Relaxed structures from a DFT study of the reaction N-AlMe2* + NH3 + NH3 → N-AlMe(NH2)* + CH4 + NH3 (co-reactant's ligand exchange; following N-H* + AlMe3 → N-AlMe2* + CH4; the grafted Al is bonded to one N and one NH2 of the surface) on AlN(10-10), with one NH2 on each top Al and one H on each top N

They can include metastable forms and reference structures, such as a clean host or a free molecule. Learned potentials proposed many of the starting structures, and made any amorphous part.

A slab (Al49C2H41N60), relaxed in r2SCAN+rVV10 with the first 72 atoms held:
152
Lattice="10.556 0 0 -4.6852 8.7729 0 0 0 32.5" pbc="T T F"
H 1.182 0.505 6
H 3.919 1.971 6
H 6.657 3.428 6
H -1.161 4.895 6
H 1.577 6.352 6
H 4.315 7.818 6
H 2.739 0.37 6.476
H 5.476 1.83 6.475
H 8.215 3.294 6.476
H 0.396 4.754 6.476
H 3.135 6.218 6.476
H 5.872 7.679 6.476
N 1.778 0.233 6.77
N 4.515 1.695 6.77
N 7.253 3.156 6.771
N -0.566 4.62 6.77
N 2.173 6.081 6.771
N 4.91 7.544 6.77
H 8.093 1.277 7.665
H 0.274 2.738 7.665
H 3.012 4.201 7.665
H 5.75 5.662 7.665
H -2.068 7.125 7.665
H 0.67 8.586 7.665
Al 1.391 0.721 8.49
Al 4.128 2.183 8.49
Al 6.866 3.645 8.49
Al -0.952 5.107 8.49
Al 1.786 6.569 8.49
Al 4.524 8.031 8.49
N 8.298 0.921 8.607
N 0.48 2.384 8.607
N 3.218 3.846 8.607
N 5.956 5.308 8.607
N -1.863 6.77 8.607
N 0.875 8.232 8.607
N 3.023 0.95 9.423
N 5.761 2.412 9.423
N -2.057 3.875 9.423
N 0.681 5.337 9.423
N 3.418 6.799 9.423
N -4.4 8.261 9.423
Al 6.633 0.752 9.457
Al 9.371 2.214 9.457
Al 1.553 3.676 9.457
Al 4.29 5.138 9.457
Al 7.028 6.6 9.457
Al -0.79 8.062 9.457
Al 0.003 0.001 11.213
N 6.924 0.212 11.232
Al 2.741 1.463 11.213
N -0.894 1.674 11.232
Al 5.479 2.925 11.213
N 1.843 3.136 11.232
Al -2.339 4.387 11.213
N 4.581 4.598 11.232
Al 0.398 5.849 11.213
N -3.237 6.06 11.232
Al 3.136 7.311 11.213
N -0.499 7.522 11.232
Al 5.278 0.001 12.131
N 1.648 0.213 12.116
Al 8.016 1.463 12.131
N 4.386 1.676 12.116
Al 0.198 2.925 12.131
N 7.124 3.138 12.116
Al 2.936 4.387 12.131
N -0.694 4.6 12.116
Al 5.673 5.849 12.131
N 2.043 6.062 12.116
Al -2.145 7.311 12.131
N 4.781 7.524 12.116
Al 1.369 0.732 13.904
N 8.294 0.943 13.916
Al 4.108 2.193 13.901
N 0.476 2.408 13.921
Al 6.846 3.657 13.904
N 3.213 3.868 13.92
Al -0.965 5.122 13.91
N 5.95 5.331 13.921
Al 1.765 6.579 13.912
N -1.866 6.792 13.917
Al 4.496 8.039 13.909
N 0.873 8.253 13.92
Al 6.654 0.726 14.818
N 3.019 0.94 14.796
Al 9.383 2.195 14.815
N 5.755 2.402 14.797
Al 1.567 3.661 14.823
N -2.06 3.871 14.797
Al 4.301 5.122 14.821
N 0.676 5.335 14.825
Al -3.511 6.583 14.817
N 3.405 6.793 14.823
Al -0.773 8.034 14.818
N 6.143 8.252 14.796
Al 10.536 0.025 16.567
N 6.934 0.207 16.613
Al 2.724 1.492 16.566
N 9.644 1.674 16.604
Al 5.456 2.954 16.564
N 1.842 3.151 16.612
Al -2.347 4.418 16.567
N 4.577 4.61 16.609
Al 0.432 5.864 16.628
N -3.22 6.074 16.607
Al 3.099 7.295 16.622
N -0.487 7.51 16.609
N 1.65 0.199 17.386
N 4.398 1.648 17.409
N 7.122 3.141 17.393
N -0.685 4.568 17.436
N 4.792 7.504 17.429
Al 8.003 1.476 17.533
Al 0.212 2.879 17.534
Al 2.941 4.39 17.548
Al 5.702 5.826 17.529
Al -2.132 7.328 17.533
Al 0.6 8.763 17.485
N 2.043 6.063 17.578
H 1.427 0.61 18.311
H 4.16 2.021 18.34
H 6.893 3.511 18.328
H -0.839 4.844 18.407
H 4.653 7.777 18.402
N 0.532 2.226 19.203
N 3.359 3.767 19.221
N 6.092 5.285 19.236
N 8.033 1.241 19.34
N -1.883 7.13 19.327
N 0.912 8.257 19.267
Al 1.834 6.545 19.449
H 4.308 3.933 19.539
H 6.989 5.642 19.553
H 6.19 0.208 19.686
H 0.01 8.212 19.745
H -0.25 1.997 19.8
H 1.305 2.546 19.767
H -1.34 6.453 19.841
H 8.449 0.499 19.884
H 7.962 2.059 19.932
H 2.754 3.883 20.02
H 5.435 5.468 19.983
H -2.543 7.554 19.966
H -0.103 4.755 20.232
H 4.35 7.364 20.255
C 0.672 5.42 20.622
C 3.408 6.937 20.613
H 3.686 6.02 21.143
H 1.299 4.774 21.249
H 0.184 6.1 21.334
H 3.041 7.622 21.391

A slab (Al49C2H47N62), relaxed in r2SCAN+rVV10 with the first 72 atoms held:
160
Lattice="10.556 0 0 -4.6852 8.7729 0 0 0 32.5" pbc="T T F"
H 1.182 0.505 6
H 3.919 1.971 6
H 6.657 3.428 6
H -1.161 4.895 6
H 1.577 6.352 6
H 4.315 7.818 6
H 2.739 0.37 6.476
H 5.476 1.83 6.475
H 8.215 3.294 6.476
H 0.396 4.754 6.476
H 3.135 6.218 6.476
H 5.872 7.679 6.476
N 1.778 0.233 6.77
N 4.515 1.695 6.77
N 7.253 3.156 6.771
N -0.566 4.62 6.77
N 2.173 6.081 6.771
N 4.91 7.544 6.77
H 8.093 1.277 7.665
H 0.274 2.738 7.665
H 3.012 4.201 7.665
H 5.75 5.662 7.665
H -2.068 7.125 7.665
H 0.67 8.586 7.665
Al 1.391 0.721 8.49
Al 4.128 2.183 8.49
Al 6.866 3.645 8.49
Al -0.952 5.107 8.49
Al 1.786 6.569 8.49
Al 4.524 8.031 8.49
N 8.298 0.921 8.607
N 0.48 2.384 8.607
N 3.218 3.846 8.607
N 5.956 5.308 8.607
N -1.863 6.77 8.607
N 0.875 8.232 8.607
N 3.023 0.95 9.423
N 5.761 2.412 9.423
N -2.057 3.875 9.423
N 0.681 5.337 9.423
N 3.418 6.799 9.423
N -4.4 8.261 9.423
Al 6.633 0.752 9.457
Al 9.371 2.214 9.457
Al 1.553 3.676 9.457
Al 4.29 5.138 9.457
Al 7.028 6.6 9.457
Al -0.79 8.062 9.457
Al 0.003 0.001 11.213
N 6.924 0.212 11.232
Al 2.741 1.463 11.213
N -0.894 1.674 11.232
Al 5.479 2.925 11.213
N 1.843 3.136 11.232
Al -2.339 4.387 11.213
N 4.581 4.598 11.232
Al 0.398 5.849 11.213
N -3.237 6.06 11.232
Al 3.136 7.311 11.213
N -0.499 7.522 11.232
Al 5.278 0.001 12.131
N 1.648 0.213 12.116
Al 8.016 1.463 12.131
N 4.386 1.676 12.116
Al 0.198 2.925 12.131
N 7.124 3.138 12.116
Al 2.936 4.387 12.131
N -0.694 4.6 12.116
Al 5.673 5.849 12.131
N 2.043 6.062 12.116
Al -2.145 7.311 12.131
N 4.781 7.524 12.116
Al 1.373 0.732 13.908
N 8.294 0.945 13.916
Al 4.108 2.193 13.906
N 0.477 2.405 13.919
Al 6.844 3.654 13.907
N 3.213 3.868 13.918
Al -0.969 5.121 13.909
N 5.953 5.33 13.918
Al 1.766 6.579 13.91
N -1.866 6.793 13.919
Al 4.499 8.042 13.907
N 0.87 8.253 13.919
Al 6.65 0.73 14.816
N 3.021 0.943 14.812
Al -1.171 2.192 14.816
N 5.75 2.404 14.811
Al 1.565 3.658 14.816
N -2.063 3.868 14.803
Al 4.305 5.122 14.813
N 0.673 5.333 14.814
Al -3.511 6.581 14.816
N 3.411 6.794 14.811
Al -0.772 8.037 14.823
N 6.148 8.251 14.801
Al 10.536 0.021 16.571
N 6.931 0.216 16.596
Al 2.733 1.482 16.59
N 9.658 1.671 16.602
Al 5.46 2.942 16.589
N 1.848 3.135 16.604
Al -2.348 4.415 16.574
N 4.584 4.601 16.6
Al 0.426 5.881 16.61
N -3.228 6.07 16.609
Al 3.091 7.308 16.605
N -0.5 7.522 16.616
N 1.641 0.201 17.418
N 7.13 3.131 17.415
N -0.68 4.581 17.418
N 4.785 7.5 17.425
Al 8.022 1.456 17.534
N 4.405 1.637 17.464
Al 0.211 2.894 17.527
Al 2.92 4.418 17.472
Al 5.693 5.825 17.523
N 2.04 6.072 17.506
Al -2.134 7.317 17.537
Al 0.632 8.726 17.524
H 1.456 0.583 18.356
H 4.233 1.939 18.428
H 6.933 3.434 18.375
H -0.825 4.848 18.393
H 4.621 7.776 18.394
N 8.202 1.199 19.313
N 0.463 2.359 19.261
N 3.066 4.245 19.297
N 5.997 5.314 19.264
N -1.904 7.088 19.336
N 0.964 8.107 19.256
H 6.964 5.43 19.549
Al 1.951 6.271 19.483
H -0.422 1.966 19.598
H 4.007 4.339 19.665
H 0.07 8.009 19.733
H 6.176 0.036 19.774
H 8.483 0.356 19.79
H 2.662 3.452 19.78
H -1.297 6.431 19.804
H 7.511 1.657 19.91
H 0.69 3.1 19.913
H -2.715 7.224 19.927
H 5.443 5.743 19.996
H 4.354 7.349 20.342
H 2.004 1.468 20.422
H 5.816 3.428 20.448
H -0.275 4.868 20.371
H 3.052 0.233 20.503
C 0.59 5.446 20.715
C 3.4 6.949 20.704
N 2.898 1.185 20.833
H 4.835 2.164 20.85
N 5.803 2.492 20.854
H 2.982 7.733 21.348
H 1.141 4.763 21.373
H 3.666 6.123 21.375
H 0.191 6.226 21.377
H 2.756 1.127 21.836
H 6.077 2.591 21.825

A slab (Al49C2H47N62), relaxed in r2SCAN+rVV10 with the first 72 atoms held:
160
Lattice="10.556 0 0 -4.6852 8.7729 0 0 0 32.5" pbc="T T F"
H 1.182 0.505 6
H 3.919 1.971 6
H 6.657 3.428 6
H -1.161 4.895 6
H 1.577 6.352 6
H 4.315 7.818 6
H 2.739 0.37 6.476
H 5.476 1.83 6.475
H 8.215 3.294 6.476
H 0.396 4.754 6.476
H 3.135 6.218 6.476
H 5.872 7.679 6.476
N 1.778 0.233 6.77
N 4.515 1.695 6.77
N 7.253 3.156 6.771
N -0.566 4.62 6.77
N 2.173 6.081 6.771
N 4.91 7.544 6.77
H 8.093 1.277 7.665
H 0.274 2.738 7.665
H 3.012 4.201 7.665
H 5.75 5.662 7.665
H -2.068 7.125 7.665
H 0.67 8.586 7.665
Al 1.391 0.721 8.49
Al 4.128 2.183 8.49
Al 6.866 3.645 8.49
Al -0.952 5.107 8.49
Al 1.786 6.569 8.49
Al 4.524 8.031 8.49
N 8.298 0.921 8.607
N 0.48 2.384 8.607
N 3.218 3.846 8.607
N 5.956 5.308 8.607
N -1.863 6.77 8.607
N 0.875 8.232 8.607
N 3.023 0.95 9.423
N 5.761 2.412 9.423
N -2.057 3.875 9.423
N 0.681 5.337 9.423
N 3.418 6.799 9.423
N -4.4 8.261 9.423
Al 6.633 0.752 9.457
Al 9.371 2.214 9.457
Al 1.553 3.676 9.457
Al 4.29 5.138 9.457
Al 7.028 6.6 9.457
Al -0.79 8.062 9.457
Al 0.003 0.001 11.213
N 6.924 0.212 11.232
Al 2.741 1.463 11.213
N -0.894 1.674 11.232
Al 5.479 2.925 11.213
N 1.843 3.136 11.232
Al -2.339 4.387 11.213
N 4.581 4.598 11.232
Al 0.398 5.849 11.213
N -3.237 6.06 11.232
Al 3.136 7.311 11.213
N -0.499 7.522 11.232
Al 5.278 0.001 12.131
N 1.648 0.213 12.116
Al 8.016 1.463 12.131
N 4.386 1.676 12.116
Al 0.198 2.925 12.131
N 7.124 3.138 12.116
Al 2.936 4.387 12.131
N -0.694 4.6 12.116
Al 5.673 5.849 12.131
N 2.043 6.062 12.116
Al -2.145 7.311 12.131
N 4.781 7.524 12.116
Al 1.371 0.731 13.904
N 8.294 0.943 13.914
Al 4.107 2.193 13.902
N 0.48 2.408 13.918
Al 6.845 3.657 13.903
N 3.213 3.868 13.919
Al -0.965 5.121 13.911
N 5.949 5.33 13.921
Al 1.765 6.579 13.912
N -1.863 6.792 13.919
Al 4.496 8.038 13.907
N 0.872 8.252 13.92
Al 6.654 0.728 14.816
N 3.02 0.939 14.8
Al -1.17 2.195 14.807
N 5.754 2.403 14.8
Al 1.567 3.661 14.823
N -2.063 3.87 14.799
Al 4.301 5.121 14.82
N 0.676 5.336 14.829
Al -3.51 6.581 14.815
N 3.405 6.792 14.822
Al -0.77 8.034 14.824
N 6.145 8.249 14.793
Al 10.538 0.022 16.561
N 6.935 0.213 16.604
Al 2.722 1.49 16.57
N 9.661 1.674 16.587
Al 5.455 2.949 16.568
N 1.845 3.149 16.611
Al -2.348 4.414 16.571
N 4.577 4.607 16.61
Al 0.431 5.862 16.634
N -3.222 6.071 16.607
Al 3.095 7.3 16.619
N -0.483 7.513 16.622
N 1.646 0.197 17.387
N 4.395 1.646 17.42
N 7.12 3.129 17.403
N -0.687 4.564 17.434
N 4.79 7.502 17.425
Al 8.037 1.471 17.521
Al 0.212 2.881 17.538
Al 2.936 4.391 17.542
Al 5.699 5.828 17.524
Al -2.13 7.325 17.534
Al 0.609 8.764 17.5
N 2.044 6.064 17.583
H 1.425 0.588 18.318
H 4.179 2.02 18.353
H 6.931 3.443 18.361
H -0.857 4.858 18.398
H 4.621 7.786 18.391
N 0.572 2.269 19.215
N 3.349 3.785 19.239
N 8.223 1.183 19.294
N 6.05 5.319 19.258
N -1.864 7.09 19.316
N 1.062 8.314 19.264
H 6.561 0.148 19.483
H 4.286 4.07 19.518
H 7.023 5.452 19.519
Al 1.844 6.547 19.46
H 1.409 2.584 19.684
H 8.955 0.663 19.752
H -1.078 6.661 19.781
H -0.184 2.227 19.884
H 7.736 1.745 19.997
H 2.741 4.05 20.004
H 5.497 5.731 19.999
H -2.626 7.154 19.976
H 0.352 8.544 19.959
H -0.162 4.824 20.265
H 4.33 7.353 20.285
H 3.063 0.301 20.442
H 3.367 1.907 20.454
C 0.652 5.451 20.637
C 3.419 6.868 20.643
H 6.101 3.537 20.683
N 3.537 1.038 20.963
H 5.523 2.093 21.224
N 6.351 2.683 21.177
H 1.272 4.777 21.241
H 3.727 5.952 21.162
H 0.214 6.143 21.371
H 3.03 7.537 21.424
H 3.065 1.119 21.856
H 6.595 2.941 22.125

A slab (Al49C2H47N62), relaxed in r2SCAN+rVV10 with the first 72 atoms held:
160
Lattice="10.556 0 0 -4.6852 8.7729 0 0 0 32.5" pbc="T T F"
H 1.182 0.505 6
H 3.919 1.971 6
H 6.657 3.428 6
H -1.161 4.895 6
H 1.577 6.352 6
H 4.315 7.818 6
H 2.739 0.37 6.476
H 5.476 1.83 6.475
H 8.215 3.294 6.476
H 0.396 4.754 6.476
H 3.135 6.218 6.476
H 5.872 7.679 6.476
N 1.778 0.233 6.77
N 4.515 1.695 6.77
N 7.253 3.156 6.771
N -0.566 4.62 6.77
N 2.173 6.081 6.771
N 4.91 7.544 6.77
H 8.093 1.277 7.665
H 0.274 2.738 7.665
H 3.012 4.201 7.665
H 5.75 5.662 7.665
H -2.068 7.125 7.665
H 0.67 8.586 7.665
Al 1.391 0.721 8.49
Al 4.128 2.183 8.49
Al 6.866 3.645 8.49
Al -0.952 5.107 8.49
Al 1.786 6.569 8.49
Al 4.524 8.031 8.49
N 8.298 0.921 8.607
N 0.48 2.384 8.607
N 3.218 3.846 8.607
N 5.956 5.308 8.607
N -1.863 6.77 8.607
N 0.875 8.232 8.607
N 3.023 0.95 9.423
N 5.761 2.412 9.423
N -2.057 3.875 9.423
N 0.681 5.337 9.423
N 3.418 6.799 9.423
N -4.4 8.261 9.423
Al 6.633 0.752 9.457
Al 9.371 2.214 9.457
Al 1.553 3.676 9.457
Al 4.29 5.138 9.457
Al 7.028 6.6 9.457
Al -0.79 8.062 9.457
Al 0.003 0.001 11.213
N 6.924 0.212 11.232
Al 2.741 1.463 11.213
N -0.894 1.674 11.232
Al 5.479 2.925 11.213
N 1.843 3.136 11.232
Al -2.339 4.387 11.213
N 4.581 4.598 11.232
Al 0.398 5.849 11.213
N -3.237 6.06 11.232
Al 3.136 7.311 11.213
N -0.499 7.522 11.232
Al 5.278 0.001 12.131
N 1.648 0.213 12.116
Al 8.016 1.463 12.131
N 4.386 1.676 12.116
Al 0.198 2.925 12.131
N 7.124 3.138 12.116
Al 2.936 4.387 12.131
N -0.694 4.6 12.116
Al 5.673 5.849 12.131
N 2.043 6.062 12.116
Al -2.145 7.311 12.131
N 4.781 7.524 12.116
Al 1.37 0.732 13.903
N 8.294 0.942 13.916
Al 4.108 2.194 13.902
N 0.478 2.408 13.92
Al 6.846 3.657 13.903
N 3.214 3.869 13.92
Al -0.965 5.12 13.911
N 5.949 5.33 13.921
Al 1.765 6.579 13.912
N -1.865 6.79 13.916
Al 4.497 8.038 13.91
N 0.873 8.254 13.916
Al 6.654 0.727 14.817
N 3.018 0.942 14.798
Al -1.171 2.191 14.814
N 5.755 2.403 14.801
Al 1.568 3.661 14.823
N -2.061 3.867 14.799
Al 4.301 5.121 14.823
N 0.678 5.334 14.827
Al -3.51 6.58 14.815
N 3.404 6.792 14.825
Al -0.772 8.036 14.813
N 6.147 8.25 14.797
Al -0.011 0.021 16.568
N 6.929 0.208 16.608
Al 2.723 1.489 16.57
N 9.655 1.669 16.599
Al 5.458 2.952 16.57
N 1.846 3.15 16.613
Al -2.35 4.41 16.569
N 4.576 4.607 16.613
Al 0.429 5.868 16.628
N -3.224 6.065 16.602
Al 3.094 7.299 16.623
N -0.487 7.514 16.598
N 1.659 0.194 17.402
N 4.397 1.649 17.412
N 7.123 3.131 17.409
N -0.686 4.568 17.428
N 4.789 7.507 17.422
Al 8.021 1.464 17.536
Al 0.212 2.881 17.529
Al 2.937 4.391 17.548
Al 5.699 5.829 17.526
Al -2.129 7.308 17.53
Al 0.596 8.761 17.484
N 2.039 6.067 17.59
H 1.437 0.592 18.33
H 4.173 2.011 18.348
H 6.933 3.48 18.357
H -0.836 4.832 18.402
H 4.65 7.775 18.396
N 0.511 2.26 19.22
N 3.356 3.772 19.243
N 8.149 1.197 19.319
N 6.042 5.36 19.269
N -1.951 6.981 19.306
N 0.946 8.297 19.273
H 4.29 4.058 19.526
Al 1.802 6.558 19.46
H 6.342 0.199 19.59
H 6.914 5.823 19.551
H -0.344 2.075 19.736
H -1.32 6.32 19.734
H 8.636 0.478 19.83
H 1.152 2.756 19.823
H 5.351 5.677 19.94
H -1.968 7.79 19.919
H 0.121 8.414 19.863
H 7.692 1.812 19.993
H 2.747 4.03 20.011
H -0.105 4.728 20.256
H 4.303 7.362 20.302
H 3.269 1.879 20.43
H 6.265 3.75 20.617
C 0.649 5.421 20.636
C 3.368 6.913 20.648
H 2.061 0.928 20.911
N 3.074 1.005 20.922
N 6.383 2.914 21.197
H 3.652 5.999 21.183
H 5.464 2.507 21.325
H 1.286 4.813 21.292
H 0.131 6.108 21.32
H 2.984 7.595 21.42
H 3.343 1.129 21.892
H 6.698 3.222 22.11

A slab (Al49C2H47N62), relaxed in r2SCAN+rVV10 with the first 72 atoms held:
160
Lattice="10.556 0 0 -4.6852 8.7729 0 0 0 32.5" pbc="T T F"
H 1.182 0.505 6
H 3.92 1.971 6
H 6.657 3.428 6
H -1.161 4.895 6
H 1.577 6.352 6
H 4.315 7.818 6
H 2.739 0.37 6.476
H 5.476 1.83 6.475
H 8.215 3.294 6.476
H 0.396 4.754 6.476
H 3.135 6.218 6.476
H 5.872 7.679 6.476
N 1.778 0.233 6.77
N 4.515 1.695 6.77
N 7.253 3.156 6.77
N -0.566 4.62 6.77
N 2.173 6.081 6.771
N 4.91 7.544 6.77
H 8.093 1.277 7.665
H 0.274 2.738 7.665
H 3.012 4.201 7.665
H 5.75 5.662 7.665
H -2.068 7.125 7.665
H 0.67 8.586 7.665
Al 1.391 0.721 8.49
Al 4.128 2.183 8.49
Al 6.866 3.645 8.49
Al -0.952 5.107 8.49
Al 1.786 6.569 8.49
Al 4.524 8.031 8.49
N 8.298 0.921 8.608
N 0.48 2.384 8.607
N 3.218 3.846 8.607
N 5.956 5.308 8.607
N -1.863 6.77 8.607
N 0.875 8.232 8.607
N 3.023 0.95 9.423
N 5.761 2.412 9.423
N -2.057 3.875 9.423
N 0.681 5.337 9.423
N 3.418 6.799 9.423
N -4.4 8.261 9.423
Al 6.633 0.752 9.457
Al 9.371 2.214 9.457
Al 1.553 3.676 9.457
Al 4.29 5.138 9.457
Al 7.028 6.6 9.457
Al -0.79 8.062 9.457
Al 0.003 0.001 11.213
N 6.924 0.212 11.232
Al 2.741 1.463 11.213
N -0.894 1.674 11.232
Al 5.479 2.925 11.213
N 1.844 3.136 11.232
Al -2.339 4.387 11.213
N 4.581 4.598 11.232
Al 0.398 5.849 11.213
N -3.237 6.06 11.232
Al 3.136 7.311 11.213
N -0.499 7.522 11.232
Al 5.278 0.001 12.131
N 1.648 0.214 12.116
Al 8.016 1.463 12.131
N 4.386 1.676 12.116
Al 0.198 2.925 12.131
N 7.124 3.138 12.116
Al 2.936 4.387 12.131
N -0.694 4.6 12.116
Al 5.673 5.849 12.131
N 2.043 6.062 12.116
Al -2.145 7.311 12.131
N 4.781 7.524 12.116
Al 1.371 0.731 13.905
N 8.295 0.943 13.915
Al 4.108 2.193 13.904
N 0.477 2.406 13.919
Al 6.846 3.657 13.905
N 3.213 3.868 13.919
Al -0.966 5.121 13.911
N 5.951 5.33 13.92
Al 1.766 6.58 13.911
N -1.866 6.791 13.919
Al 4.498 8.039 13.909
N 0.87 8.253 13.919
Al 6.652 0.729 14.814
N 3.019 0.94 14.802
Al -1.171 2.192 14.816
N 5.755 2.405 14.8
Al 1.566 3.661 14.819
N -2.061 3.869 14.802
Al 4.301 5.123 14.818
N 0.676 5.336 14.822
Al -3.511 6.579 14.818
N 3.406 6.793 14.819
Al -0.773 8.035 14.822
N 6.147 8.25 14.8
Al 10.538 0.021 16.569
N 6.934 0.205 16.597
Al 2.729 1.493 16.574
N 9.654 1.669 16.602
Al 5.456 2.953 16.572
N 1.841 3.146 16.605
Al -2.347 4.411 16.574
N 4.576 4.612 16.604
Al 0.432 5.87 16.623
N -3.224 6.068 16.612
Al 3.097 7.296 16.619
N -0.493 7.514 16.617
N 1.647 0.205 17.407
N 4.405 1.641 17.413
N 7.126 3.127 17.407
N -0.682 4.574 17.427
N 4.793 7.499 17.429
Al 8.016 1.455 17.533
Al 0.213 2.885 17.529
Al 2.932 4.389 17.532
Al 5.696 5.819 17.529
Al -2.136 7.321 17.532
Al 0.617 8.76 17.492
N 2.042 6.066 17.567
H 1.459 0.603 18.34
H 4.203 2.035 18.343
H 6.914 3.463 18.355
H -0.825 4.837 18.404
H 4.638 7.778 18.398
N 3.27 3.833 19.219
N 8.196 1.185 19.313
N 0.477 2.309 19.252
N 6.027 5.279 19.259
N -1.924 7.122 19.344
N 0.855 8.202 19.267
Al 1.821 6.492 19.457
H -0.415 1.957 19.612
H 6.953 5.55 19.575
H -0.097 8.051 19.623
H 4.127 4.071 19.692
H 5.953 0.173 19.832
H 8.455 0.322 19.768
H 2.759 3.174 19.784
H -1.436 6.39 19.84
H 7.494 1.617 19.912
H 0.776 3.027 19.902
H -2.712 7.402 19.914
H 5.389 5.589 19.982
H -0.251 4.854 20.296
H 4.328 7.291 20.301
H 1.942 1.308 20.595
H 5.85 3.244 20.553
C 0.611 5.432 20.644
C 3.366 6.907 20.653
H 4.751 2.113 21.029
N 5.75 2.319 20.97
H 3.03 0.188 21.057
N 2.74 1.148 21.213
H 1.233 4.72 21.198
H 3.594 5.998 21.221
H 0.225 6.132 21.399
H 3.006 7.637 21.39
H 6.091 2.391 21.921
H 2.39 1.202 22.163

A slab (Al49C2H41N60), relaxed in r2SCAN+rVV10 with the first 72 atoms held:
152
Lattice="10.556 0 0 -4.6852 8.7729 0 0 0 32.5" pbc="T T F"
H 1.182 0.505 6
H 3.92 1.971 6
H 6.657 3.428 6
H -1.161 4.895 6
H 1.577 6.352 6
H 4.315 7.818 6
H 2.739 0.37 6.476
H 5.476 1.83 6.475
H 8.215 3.294 6.476
H 0.396 4.754 6.476
H 3.135 6.218 6.476
H 5.872 7.679 6.476
N 1.778 0.233 6.77
N 4.515 1.695 6.77
N 7.253 3.156 6.77
N -0.566 4.62 6.77
N 2.173 6.081 6.771
N 4.91 7.544 6.77
H 8.093 1.277 7.665
H 0.274 2.738 7.665
H 3.012 4.201 7.665
H 5.75 5.662 7.665
H -2.068 7.125 7.665
H 0.67 8.586 7.665
Al 1.391 0.721 8.49
Al 4.128 2.183 8.49
Al 6.866 3.645 8.49
Al -0.952 5.107 8.49
Al 1.786 6.569 8.49
Al 4.524 8.031 8.49
N 8.298 0.921 8.608
N 0.48 2.384 8.607
N 3.218 3.846 8.607
N 5.956 5.308 8.607
N -1.863 6.77 8.607
N 0.875 8.232 8.607
N 3.023 0.95 9.423
N 5.761 2.412 9.423
N -2.057 3.875 9.423
N 0.681 5.337 9.423
N 3.418 6.799 9.423
N -4.4 8.261 9.423
Al 6.633 0.752 9.457
Al 9.371 2.214 9.457
Al 1.553 3.676 9.457
Al 4.29 5.138 9.457
Al 7.028 6.6 9.457
Al -0.79 8.062 9.457
Al 0.003 0.001 11.213
N 6.924 0.212 11.232
Al 2.741 1.463 11.213
N -0.894 1.674 11.232
Al 5.479 2.925 11.213
N 1.844 3.136 11.232
Al -2.339 4.387 11.213
N 4.581 4.598 11.232
Al 0.398 5.849 11.213
N -3.237 6.06 11.232
Al 3.136 7.311 11.213
N -0.499 7.522 11.232
Al 5.278 0.001 12.131
N 1.648 0.214 12.116
Al 8.016 1.463 12.131
N 4.386 1.676 12.116
Al 0.198 2.925 12.131
N 7.124 3.138 12.116
Al 2.936 4.387 12.131
N -0.694 4.6 12.116
Al 5.673 5.849 12.131
N 2.043 6.062 12.116
Al -2.145 7.311 12.131
N 4.781 7.524 12.116
Al 1.373 0.733 13.908
N 8.298 0.948 13.917
Al 4.105 2.194 13.905
N 0.48 2.405 13.921
Al 6.841 3.656 13.906
N 3.215 3.869 13.922
Al -0.973 5.121 13.903
N 5.951 5.33 13.924
Al 1.769 6.572 13.914
N -1.873 6.792 13.918
Al 4.503 8.042 13.906
N 0.872 8.25 13.919
Al 6.653 0.724 14.808
N 3.02 0.94 14.809
Al -1.165 2.198 14.809
N 5.753 2.398 14.806
Al 1.569 3.665 14.829
N -2.066 3.868 14.804
Al 4.298 5.125 14.829
N 0.659 5.325 14.796
Al -3.514 6.582 14.82
N 3.421 6.803 14.8
Al -0.774 8.033 14.816
N -4.408 8.256 14.81
Al 10.542 0.019 16.581
N 6.941 0.215 16.603
Al 2.733 1.492 16.583
N -0.895 1.68 16.61
Al 5.447 2.948 16.575
N 1.849 3.136 16.616
Al -2.356 4.422 16.568
N 4.586 4.6 16.617
Al 0.448 5.868 16.604
N -3.227 6.076 16.62
Al 3.087 7.27 16.61
N -0.498 7.517 16.604
N 1.652 0.201 17.43
N 4.41 1.628 17.446
N 7.124 3.127 17.414
N -0.696 4.577 17.43
N 2.038 6.054 17.436
N 4.787 7.508 17.443
Al 8.012 1.473 17.462
Al 0.225 2.91 17.529
Al 5.688 5.822 17.535
Al -2.122 7.317 17.535
Al 0.621 8.737 17.485
Al 2.91 4.452 17.561
H 6.892 3.532 18.335
H 1.444 0.558 18.37
H 4.164 1.987 18.378
H -0.827 4.87 18.398
H 4.63 7.736 18.426
H 1.357 7.231 19.009
N 3.298 3.791 19.248
N 6.092 5.294 19.247
N 8.219 1.19 19.349
N 0.52 2.376 19.265
N -1.829 7.117 19.339
N 1.02 8.181 19.256
H 9.194 0.955 19.546
H 4.269 3.808 19.539
H 1.483 2.535 19.56
H 6.941 5.721 19.603
H 0.104 8.037 19.695
H 8.123 2.122 19.752
H -1.379 6.356 19.827
H -0.062 2.68 20.035
H 2.773 4.173 20.026
H 5.401 5.362 19.983
H -2.456 7.564 19.995
H 3.585 6.66 20.346
Al 7.004 0.122 20.474
H 5.667 2.249 21.078
C 3.39 7.385 21.147
C 6.128 1.433 21.647
H 4.36 7.673 21.566
H 2.868 6.829 21.934
H 5.327 0.991 22.249
H 6.819 1.902 22.356
